Relaxed structures from a DFT study of atomic N adsorbed on Sc/Si-terminated ScSi(010) (axes c < a < b)

They can include metastable forms and reference structures, such as a clean host or a free molecule. Learned potentials proposed many of the starting structures, and made any amorphous part.

A slab (NSc32Si32), relaxed in rev-vdW-DF2 with the first 32 atoms held:
65
Lattice="10.8048 0 0 -0.896 10.7675 0 0 0 22.5" pbc="T T F"
Sc 0.619 0.673 6
Sc 6.022 0.673 6
Sc 3.096 3.365 6
Sc 8.499 3.365 6
Sc 0.171 6.057 6
Sc 5.574 6.057 6
Sc 2.648 8.749 6
Sc 8.051 8.749 6
Si 3.321 0.673 6.562
Si 8.723 0.673 6.562
Si 0.395 3.365 6.562
Si 5.798 3.365 6.562
Si 2.873 6.057 6.562
Si 8.275 6.057 6.562
Si -0.053 8.749 6.562
Si 5.35 8.749 6.562
Si 4.559 2.019 8.182
Si 9.961 2.019 8.182
Si 1.634 4.711 8.182
Si 7.036 4.711 8.182
Si 4.111 7.403 8.182
Si 9.514 7.403 8.182
Si 1.186 10.095 8.182
Si 6.588 10.095 8.182
Sc 1.858 2.019 8.744
Sc 7.26 2.019 8.744
Sc 4.335 4.711 8.744
Sc 9.738 4.711 8.744
Sc 1.41 7.403 8.744
Sc 6.812 7.403 8.744
Sc 3.887 10.095 8.744
Sc 9.289 10.095 8.744
Sc 4.555 1.998 10.938
Sc 9.956 2.024 10.935
Sc 1.638 4.73 10.949
Sc 7.047 4.702 10.922
Sc 4.129 7.385 10.894
Sc 9.534 7.409 10.939
Sc 1.158 10.119 10.923
Sc 6.569 10.09 10.949
Si 1.85 2.044 11.488
Si 7.257 2.008 11.493
Si 4.338 4.695 11.477
Si 9.75 4.717 11.493
Si 6.828 7.403 11.477
Si 9.264 10.101 11.488
Si 1.458 7.43 11.567
Si 3.865 10.045 11.565
Si 0.591 0.699 13.14
Si 5.629 6.006 13.059
Si 6.014 0.665 13.16
Si 3.094 3.399 13.152
Si 8.503 3.363 13.157
Si 0.18 6.066 13.162
Si 8.016 8.749 13.152
Si 2.538 8.852 13.292
Sc 3.28 0.749 13.598
Sc 8.706 0.668 13.582
Sc 0.401 3.384 13.583
Sc 5.801 3.353 13.563
Sc 8.289 6.056 13.564
Sc -0.132 8.784 13.599
Sc 2.98 6.187 13.697
Sc 5.228 8.633 13.696
N 3.481 7.983 14.505

A slab (NSc32Si32), relaxed in rev-vdW-DF2 with the first 32 atoms held:
65
Lattice="10.8048 0 0 -0.896 10.7675 0 0 0 22.5" pbc="T T F"
Sc 0.619 0.673 6
Sc 6.022 0.673 6
Sc 3.096 3.365 6
Sc 8.499 3.365 6
Sc 0.171 6.057 6
Sc 5.574 6.057 6
Sc 2.648 8.749 6
Sc 8.051 8.749 6
Si 3.321 0.673 6.562
Si 8.723 0.673 6.562
Si 0.395 3.365 6.562
Si 5.798 3.365 6.562
Si 2.873 6.057 6.562
Si 8.275 6.057 6.562
Si -0.053 8.749 6.562
Si 5.35 8.749 6.562
Si 4.559 2.019 8.182
Si 9.961 2.019 8.182
Si 1.634 4.711 8.182
Si 7.036 4.711 8.182
Si 4.111 7.403 8.182
Si 9.514 7.403 8.182
Si 1.186 10.095 8.182
Si 6.588 10.095 8.182
Sc 1.858 2.019 8.744
Sc 7.26 2.019 8.744
Sc 4.335 4.711 8.744
Sc 9.738 4.711 8.744
Sc 1.41 7.403 8.744
Sc 6.812 7.403 8.744
Sc 3.887 10.095 8.744
Sc 9.289 10.095 8.744
Sc 9.968 2.037 10.939
Sc 1.668 4.706 10.939
Sc 7.053 4.719 10.939
Sc 4.104 7.375 10.935
Sc 9.506 7.436 10.939
Sc 1.16 10.085 10.935
Sc 4.579 1.99 10.981
Sc 6.558 10.112 10.981
Si 7.26 2.018 11.44
Si 9.767 4.743 11.45
Si 3.849 10.053 11.444
Si 1.867 2.013 11.508
Si 4.364 4.684 11.537
Si 1.403 7.396 11.489
Si 6.806 7.411 11.508
Si 9.26 10.122 11.537
Si 8.567 3.439 13.051
Si 0.174 6.06 13.145
Si 2.637 8.736 13.134
Si 5.964 0.61 13.238
Si 0.603 0.681 13.174
Si 3.12 3.349 13.184
Si 5.584 6.041 13.174
Si 8.033 8.771 13.184
Sc 3.307 0.645 13.584
Sc 0.403 3.376 13.573
Sc 2.857 6.059 13.582
Sc 8.285 6.065 13.573
Sc -0.05 8.734 13.582
Sc 5.323 8.733 13.584
Sc 8.58 0.787 13.721
Sc 5.923 3.232 13.721
N 6.86 1.584 14.492

A slab (NSc32Si32), relaxed in rev-vdW-DF2 with the first 32 atoms held:
65
Lattice="10.8048 0 0 -0.896 10.7675 0 0 0 22.5" pbc="T T F"
Sc 0.619 0.673 6
Sc 6.022 0.673 6
Sc 3.096 3.365 6
Sc 8.499 3.365 6
Sc 0.171 6.057 6
Sc 5.574 6.057 6
Sc 2.648 8.749 6
Sc 8.051 8.749 6
Si 3.321 0.673 6.562
Si 8.723 0.673 6.562
Si 0.395 3.365 6.562
Si 5.798 3.365 6.562
Si 2.873 6.057 6.562
Si 8.275 6.057 6.562
Si -0.053 8.749 6.562
Si 5.35 8.749 6.562
Si 4.559 2.019 8.182
Si 9.961 2.019 8.182
Si 1.634 4.711 8.182
Si 7.036 4.711 8.182
Si 4.111 7.403 8.182
Si 9.514 7.403 8.182
Si 1.186 10.095 8.182
Si 6.588 10.095 8.182
Sc 1.858 2.019 8.744
Sc 7.26 2.019 8.744
Sc 4.335 4.711 8.744
Sc 9.738 4.711 8.744
Sc 1.41 7.403 8.744
Sc 6.812 7.403 8.744
Sc 3.887 10.095 8.744
Sc 9.289 10.095 8.744
Sc 4.553 2.001 10.939
Sc 1.661 4.721 10.935
Sc 4.119 7.37 10.939
Sc 9.521 7.43 10.935
Sc 1.153 10.1 10.939
Sc 6.571 10.087 10.939
Sc 9.942 2.048 10.981
Sc 7.067 4.694 10.981
Si 7.261 2.02 11.44
Si 9.777 4.754 11.443
Si 3.858 10.063 11.45
Si 1.849 2.025 11.508
Si 4.364 4.684 11.537
Si 1.417 7.41 11.49
Si 6.819 7.395 11.508
Si 9.26 10.122 11.537
Si 5.955 0.6 13.053
Si 0.183 6.07 13.134
Si 2.646 8.746 13.146
Si 0.596 0.689 13.184
Si 3.114 3.357 13.175
Si 8.556 3.427 13.229
Si 5.591 6.035 13.184
Si 8.041 8.765 13.175
Sc 3.313 0.662 13.573
Sc 0.409 3.393 13.584
Sc 2.87 6.072 13.583
Sc 8.301 6.072 13.584
Sc -0.038 8.747 13.583
Sc 5.34 8.74 13.573
Sc 8.599 0.807 13.721
Sc 5.942 3.252 13.721
N 7.664 2.458 14.489
